Relaxed crystal structures

AgAlCr4S8 (F-43m), relaxed in HSE06:
{"group": "F-43m", "cell": {"a": 10.094}, "sites": [["Ag", "4a", 0, 0, 0], ["Al", "4c", 0.25, 0.25, 0.25], ["Cr", "16e", 0.6282, 0.6282, 0.6282], ["S", "16e", 0.3818, 0.3818, 0.3818], ["S", "16e", 0.8602, 0.8602, 0.8602]]}

Zn2GaCr3Se8 (R-3m), relaxed in HSE06:
{"group": "R-3m", "cell": {"a": 7.489, "c": 18.317}, "sites": [["Zn", "6c", 0, 0, 0.376], ["Ga", "3a", 0, 0, 0], ["Cr", "9d", 0.5, 0, 0.5], ["Se", "6c", 0, 0, 0.2404], ["Se", "18h", 0.1543, 0.8457, 0.0881]]}

Ag2MnSiSe4 (Pmn21), relaxed in HSE06:
{"group": "Pmn2_1", "cell": {"a": 8.021, "b": 7.339, "c": 6.859}, "sites": [["Ag", "4b", 0.2571, 0.1751, 0], ["Mn", "2a", 0, 0.6409, 0.0213], ["Si", "2a", 0, 0.33, 0.5174], ["Se", "2a", 0, 0.3309, 0.185], ["Se", "2a", 0, 0.6156, 0.645], ["Se", "4b", 0.2335, 0.1749, 0.6164]]}

Gd4SnSe3 (I4/mmm), relaxed in HSE06:
{"group": "I4/mmm", "cell": {"a": 5.944, "c": 11.946}, "sites": [["Gd", "4c", 0, 0.5, 0], ["Gd", "4e", 0, 0, 0.2521], ["Sn", "2a", 0, 0, 0], ["Se", "2b", 0, 0, 0.5], ["Se", "4d", 0, 0.5, 0.25]]}

Mg4MnTe4Se (I-4), relaxed in HSE06:
{"group": "I-4", "cell": {"a": 10.027, "c": 6.35}, "sites": [["Mg", "8g", 0.0946, 0.3092, 0.4834], ["Mn", "2a", 0, 0, 0], ["Te", "8g", 0.0998, 0.7976, 0.7518], ["Se", "2c", 0, 0.5, 0.25]]}

GdAgTe2 (P-421m), relaxed in HSE06:
{"group": "P-42_1m", "cell": {"a": 7.204, "c": 4.711}, "sites": [["Ag", "2a", 0, 0, 0], ["Gd", "2c", 0, 0.5, 0.2033], ["Te", "4e", 0.2022, 0.7022, 0.7183]]}

Gd4SnSe3 (R-3m), relaxed in HSE06:
{"group": "R-3m", "cell": {"a": 4.252, "c": 40.589}, "sites": [["Sn", "3a", 0, 0, 0], ["Se", "3b", 0, 0, 0.5], ["Se", "6c", 0, 0, 0.2461], ["Gd", "6c", 0, 0, 0.1277], ["Gd", "6c", 0, 0, 0.3768]]}

Ag2MnSiSe4 (Pc), relaxed in HSE06:
{"group": "Pn", "cell": {"a": 8.356, "b": 7.073, "c": 6.84, "beta": 89.72}, "sites": [["Ag", "2a", 0.25, 0.178, 0.005], ["Ag", "2a", -0.0031, 0.6427, 0.0218], ["Mn", "2a", 0.739, 0.1842, 0.0169], ["Si", "2a", -0.0065, 0.3174, 0.5223], ["Se", "2a", -0.0112, 0.3037, 0.1888], ["Se", "2a", -0.0018, 0.6223, 0.6316], ["Se", "2a", 0.221, 0.1661, 0.6214], ["Se", "2a", 0.7671, 0.178, 0.6417]]}

Mg4MnTe4Se (Cm), relaxed in HSE06:
{"group": "Cm", "cell": {"a": 14.894, "b": 4.484, "c": 11.004, "beta": 119.72}, "sites": [["Mn", "2a", 0, 0, 0], ["Mg", "2a", 0.1943, 0, 0.7791], ["Mg", "2a", 0.385, 0, 0.595], ["Mg", "2a", 0.6076, 0, 0.4136], ["Mg", "2a", 0.8, 0, 0.1941], ["Te", "2a", -0.0052, 0, 0.746], ["Se", "2a", 0.1952, 0, 0.5439], ["Te", "2a", 0.4016, 0, 0.3525], ["Te", "2a", 0.5997, 0, 0.1538], ["Te", "2a", 0.7965, 0, 0.938]]}
